Relaxed structures: amorphous Co54Fe26B20

A learned potential made each cell by melting and quenching, and DFT then relaxed it at 0 K.

A cell of the glass, with its volume free (20 B, 54 Co and 26 Fe atoms), relaxed in r2SCAN:
100
Lattice="10.0042 0 0 0 10.0042 0 0 0 10.0042" pbc="T T T"
Fe 3.32 8.379 0.032
Co 7.724 0.046 0.15
Co 5.518 6.93 0.183
Co 0.317 7.672 0.336
B 5.892 1.119 0.472
Fe 6.76 4.768 0.457
Co 8.848 5.818 0.467
B 5.415 2.865 0.649
B 9.204 1.567 0.679
Co 2.048 6.207 0.845
Co 7.385 2.376 0.896
Fe 4.292 4.685 1.023
B 6.721 8.423 1.015
Co 2.371 0.276 1.244
B 0.57 4.546 1.186
Fe 4.978 9.525 1.384
Co 9.965 9.926 1.359
Fe 3.469 2.349 1.454
Fe 0.915 2.422 1.643
Co 8.543 7.944 1.92
B 5.637 5.897 2.003
Co 3.809 7.003 1.971
Co 8.724 3.975 2.243
B 3.337 8.928 2.347
Fe 7.486 0.056 2.394
Fe 2.349 4.446 2.404
Co 5.621 1.604 2.51
Co 0.329 6.029 2.542
Co 1.435 8.259 2.479
Co 6.16 3.948 2.564
Co 5.945 7.75 2.733
B 1.167 0.522 2.884
B 7.49 2.325 2.9
Fe 7.557 5.952 3.004
Co 9.384 1.769 3.331
B 0.445 3.81 3.256
B 2.348 6.419 3.272
Co 3.456 0.68 3.404
Co 4.082 3.309 3.523
B 9.225 7.288 3.726
Fe 1.848 2.342 3.889
Co 4.518 5.702 3.869
Co 9.592 9.328 3.858
Co 5.422 9.673 3.991
Co 3.28 8.123 4.169
Fe 7.478 0.834 4.547
Co 7.617 3.478 4.536
Fe 9.339 5.192 4.478
Co 7.376 8.346 4.503
B 5.734 4.181 4.623
Fe 1.888 4.794 4.709
Co 1.073 7.236 4.667
Fe 1.544 0.076 5.044
Co 5.533 2.043 5.05
B 3.53 2.006 5.06
B 9.451 0.968 5.174
Co 0.039 3.082 5.378
Co 6.746 5.838 5.379
Fe 5.2 7.702 5.405
Co 8.798 7.087 5.739
Fe 3.857 0.061 5.812
Co 3.968 4.025 5.753
B 2.549 8.435 6.124
Co 2.967 6.464 6.188
Co 2.107 2.315 6.444
Co 8.528 9.492 6.373
Fe 6.127 0.021 6.541
Fe 8.019 2.127 6.532
Co 8.455 4.654 6.604
Co 0.566 8.44 6.594
Co 6.201 3.707 6.674
Fe 0.678 5.585 6.659
Fe 0.346 0.991 6.995
Fe 5.017 5.764 7.129
Co 4.272 2.098 7.185
Co 6.855 7.82 7.169
Co 2.594 4.354 7.552
Co 0.271 3.352 7.734
Fe 4.25 8.081 7.677
B 4.461 0.193 7.83
Co 2.382 9.84 7.806
Co 9.261 6.884 8.048
B 7.597 9.628 8.175
Co 7.068 5.768 8.294
Fe 1.762 7.507 8.321
Co 6.264 1.544 8.497
B 9.009 4.909 8.545
Co 7.556 3.472 8.567
Co 8.798 1.46 8.653
Co 9.724 9.277 8.69
Co 4.945 3.854 8.806
Co 3.502 5.97 8.988
Co 0.853 5.387 9.118
Co 5.714 9.248 9.098
Fe 1.257 1.425 9.373
Fe 3.956 1.198 9.507
Co 7.797 7.785 9.506
Fe 2.242 3.686 9.798
B 1.433 9.342 9.76
Co 9.485 3.431 9.963

A cell of the glass, with its volume free (20 B, 54 Co and 26 Fe atoms), relaxed in r2SCAN:
100
Lattice="10.02 0 0 0 10.02 0 0 0 10.02" pbc="T T T"
Fe 5.696 1.126 0.09
B 3.983 6.778 0.119
Co 6.982 9.163 0.29
Fe 8.388 5.431 0.408
Co 6.225 6.923 0.588
Co 0.279 3.588 0.718
Fe 7.173 3.317 0.897
Co 2.871 3.064 0.951
Co 4.815 5.101 0.996
B 2.473 8.815 1.026
Fe 4.621 8.786 0.963
B 3.952 1.366 1.067
B 0.443 1.519 1.313
Co 0.498 6.144 1.423
Co 8.852 9.874 1.54
B 1.831 4.629 1.607
Co 2.247 0.65 1.721
Fe 2.807 6.63 1.792
Fe 8.328 7.329 1.945
Co 0.712 8.476 1.936
Co 5.141 2.795 2.089
Fe 6.875 1.052 2.225
Co 8.842 2.333 2.362
Co 6.617 5.088 2.449
Co 9.052 4.684 2.61
Co 6.539 8.635 2.7
Co 4.618 0.332 2.809
Co 3.593 4.508 2.841
Fe 1.095 2.952 2.954
Co 2.959 8.488 3.031
Fe 5.107 6.796 3.067
Co 0.34 0.689 3.344
Co 3.196 2.225 3.492
Co 1.488 5.161 3.483
Fe 0.304 7.008 3.699
B 8.357 0.941 3.776
B 5.615 1.869 3.844
Co 7.21 3.28 3.903
B 1.05 8.918 3.95
Fe 7.968 6.282 4.039
Fe 8.802 8.865 3.997
Co 6.529 0.126 4.456
Fe 2.595 0.227 4.511
Fe 4.841 3.653 4.623
Co 4.672 8.622 4.625
Co 3.46 6.029 4.668
B 1.283 1.851 4.945
Co 9.287 2.312 4.925
Co 9.662 4.688 4.893
Co 6.086 5.486 5.2
Fe 2.265 3.785 5.345
B 1.421 5.982 5.324
Co 4.52 1.116 5.365
Co 2.168 7.966 5.354
Co 7.073 7.924 5.506
Co 0.494 9.989 5.695
Co 8.248 0.315 5.942
B 7.993 6.121 6.048
Co 9.84 7.157 6.006
Co 6.592 2.058 6.056
B 3.983 2.803 6.34
B 3.93 4.871 6.326
Co 4.784 7.068 6.416
Fe 7.903 4.034 6.465
Co 5.79 9.429 6.7
Co 3.487 9.334 6.763
Co 2.392 1.367 6.899
Fe 0.462 2.684 6.893
Co 0.534 5.004 7.009
Co 5.488 3.924 7.114
B 6.575 5.845 7.142
B 8.408 2.037 7.177
Fe 2.439 6.401 7.209
Fe 8.693 8.582 7.469
Fe 1.365 8.857 7.622
Co 4.744 1.474 7.815
Co 9.787 0.688 7.923
Fe 2.929 3.621 7.896
Co 8.53 6.129 7.944
B 0.355 7.076 7.993
Co 7.247 0.406 8.202
Co 6.575 7.609 8.298
Fe 4.591 5.675 8.432
Co 6.89 2.638 8.504
Co 9.037 3.683 8.643
Co 4.161 8 8.555
B 1.071 3.837 8.733
B 5.388 9.542 8.801
Co 6.724 4.94 8.991
Co 1.4 1.937 9.303
B 3.405 1.916 9.296
Co 0.462 5.624 9.263
B 8.723 9.644 9.358
Co 3.182 9.998 9.412
Fe 4.879 3.357 9.542
Co 1.912 7.57 9.6
Co 2.649 5.152 9.792
Fe 9.314 7.745 9.785
Fe 8.718 1.644 9.943
Fe 0.74 9.794 9.966

A cell of the glass, with its volume free (20 B, 54 Co and 26 Fe atoms), relaxed in r2SCAN:
100
Lattice="10.0193 0 0 0 10.0193 0 0 0 10.0193" pbc="T T T"
Co 6.349 4.959 0.1
B 2.762 9.805 0.108
Co 9.749 7.491 0.25
Co 8.051 1.022 0.327
B 9.737 9.61 0.371
Fe 8.317 3.581 0.484
Fe 1.136 1.101 0.575
Co 3.876 1.572 0.559
Fe 4.123 4.031 0.806
B 6.384 8.446 0.832
Co 7.61 6.727 0.985
Co 4.414 9.074 1.116
Fe 1.139 3.623 1.246
Co 1.522 6.117 1.23
B 6.436 0.157 1.368
Co 5.134 6.716 1.481
Co 1.671 8.621 1.527
Co 8.209 8.958 1.53
Co 6.291 2.472 1.678
B 7.323 4.857 1.875
Co 9.345 5.128 1.931
B 3.147 7.265 1.85
Fe 9.247 1.994 2.109
Fe 2.752 0.528 2.336
Co 9.619 7.332 2.568
Co 3.389 2.886 2.695
Co 0.037 9.872 2.746
Co 5.063 0.809 2.756
Co 5.652 4.502 2.818
Fe 3.561 5.56 2.941
Fe 6.278 8.521 2.952
Co 7.559 0.694 3.125
B 9.906 3.641 3.172
Co 7.926 3.592 3.309
Co 1.466 4.745 3.299
Co 1.269 2.042 3.394
Fe 7.459 6.421 3.516
Fe 3.917 8.444 3.464
B 8.441 8.685 3.475
B 5.249 6.614 3.556
Fe 1.654 7.088 3.554
Fe 1.742 9.565 4.291
B 3.666 0.49 4.356
B 6.266 3.374 4.434
Co 9.454 5.469 4.418
Co 4.613 2.338 4.647
Fe 2.866 3.949 4.888
Co 5.595 9.997 4.885
Co 9.885 8.038 4.953
Fe 5.261 5.102 5.07
Co 3.541 6.653 5.117
Co 9.726 0.724 5.153
Fe 7.266 1.768 5.246
Fe 0.357 3.297 5.186
Co 5.825 7.57 5.234
Co 7.689 9.228 5.172
B 1.863 7.822 5.527
Fe 7.735 4.328 5.616
Co 2.374 1.457 5.669
Co 1.349 5.791 5.737
Co 3.551 9.062 5.929
Co 8.054 6.807 6.031
B 3.665 2.827 6.476
Co 5.714 3.282 6.64
Fe 4.768 1.005 6.839
Fe 1.206 9.44 6.775
B 0.731 1.561 6.87
Co 9.007 2.515 6.869
Co 9.492 4.886 7.008
Fe 3.591 4.966 7.024
Co 8.828 8.953 7.061
Co 1.688 3.427 7.168
Co 4.612 7.221 7.194
Co 6.221 8.88 7.163
Fe 6.296 5.747 7.254
Fe 7.329 0.873 7.538
Fe 2.416 7.269 7.484
Co 0.072 7.152 7.616
B 1.297 5.445 7.763
Co 7.653 4.021 8.203
Fe 2.258 1.15 8.341
B 5.519 4.19 8.414
Co 3.81 9.17 8.408
Co 9.705 0.669 8.473
Co 3.902 3.006 8.457
Co 8.009 6.551 8.545
B 4.37 1.094 8.786
B 8.345 2.239 8.813
Co 0.293 2.953 9.028
Co 4.339 5.672 9.094
Co 1.256 8.906 9.096
B 1.34 6.68 9.227
Co 5.78 7.513 9.21
Fe 7.994 8.825 9.18
Fe 6.156 2.368 9.293
Co 2.221 4.734 9.323
Co 5.86 0.005 9.412
Co 9.79 5.249 9.505
B 2.379 2.773 9.769
Co 3.137 7.414 9.869

A cell of the glass, with its volume free (20 B, 54 Co and 26 Fe atoms), relaxed in r2SCAN:
100
Lattice="10.0211 0 0 0 10.0211 0 0 0 10.0211" pbc="T T T"
Co 9.01 4.045 0.081
Co 4.946 9.619 0.108
B 1.037 8.153 0.438
Co 9.739 6.443 0.456
Co 2.47 0.161 0.553
B 4.191 5.208 0.711
B 0.297 9.792 0.69
Co 2.508 3.964 0.758
Fe 6.394 4.668 0.858
Co 7.387 9.578 0.901
Co 2.191 6.33 0.956
Fe 4.604 7.263 1.047
B 2.714 8.236 1.254
B 4.19 1.093 1.41
B 0.649 4.931 1.423
Fe 7.128 7.215 1.431
Co 7.78 2.556 1.479
B 0.823 1.126 1.637
Fe 4.575 3.205 1.635
Fe 9.25 8.39 1.885
B 5.858 8.918 2.046
Co 0.297 3.069 2.132
Co 8.469 4.948 2.213
Co 6.077 0.955 2.269
Co 2.506 2.072 2.251
Co 8.967 0.751 2.374
Co 3.931 9.362 2.375
Co 1.387 9.178 2.477
Co 4.725 5.346 2.723
Co 0.619 6.705 2.738
Co 2.208 4.793 2.978
Co 6.311 3.296 3.119
Co 2.985 7.265 3.161
Co 5.568 7.341 3.327
Co 8.297 7.016 3.493
Co 7.477 9.215 3.528
Co 4.227 1.49 3.622
Co 0.801 1.13 3.797
Fe 8.464 2.811 3.887
B 1.342 3.152 3.896
Fe 9.963 4.928 4.131
Fe 7.076 5.219 4.206
Fe 5.269 9.472 4.264
Fe 4.214 3.714 4.423
Co 10.016 8.762 4.374
B 3.419 5.717 4.5
Co 2.607 9.418 4.516
Co 8.699 0.672 4.941
Co 6.153 1.692 4.852
B 5.214 5.775 4.914
Fe 1.459 6.917 4.994
Fe 2.563 1.903 5.215
Co 6.605 7.602 5.35
Co 2.047 4.376 5.444
Co 0.1 2.769 5.547
Fe 4.131 7.618 5.499
Co 8.848 6.642 5.658
B 8.423 8.749 5.729
Co 5.95 3.754 6.029
Co 4.19 0.387 6.109
Fe 8.439 4.398 6.117
Fe 0.88 0.3 6.2
Co 6.696 9.851 6.163
Co 7.758 2.189 6.421
Co 4.031 5.439 6.528
Co 2.469 8.675 6.848
B 0.56 4.535 6.855
Fe 6.546 5.841 6.881
Co 3.852 2.957 6.959
Co 0.017 8.102 6.954
Co 1.72 6.389 7.305
Fe 8.831 0.236 7.418
Co 1.559 2.71 7.358
B 2.439 4.531 7.425
Co 5.671 1.71 7.531
B 3.71 7.077 7.584
Co 7.537 7.925 7.553
Co 5.035 8.676 7.698
Co 9.284 5.882 7.889
Fe 2.861 0.731 8.036
Fe 9.375 3.013 8.004
B 0.508 1.238 8.099
Fe 7.192 3.895 8.373
B 7.635 1.868 8.46
Co 0.884 9.465 8.748
Fe 6.817 10.012 8.688
B 2.777 3.476 8.789
Fe 4.916 3.973 8.934
Co 5.41 6.503 8.926
B 0.789 7.256 8.872
Co 3.249 5.613 8.984
Fe 0.991 4.79 9.118
Fe 2.961 8.136 9.184
Co 7.607 6.111 9.449
Fe 8.874 8.399 9.426
B 6.607 8.103 9.498
Co 3.821 1.993 9.683
Co 9.066 1.187 9.777
Fe 1.275 2.167 9.801
Co 6.227 1.986 9.953
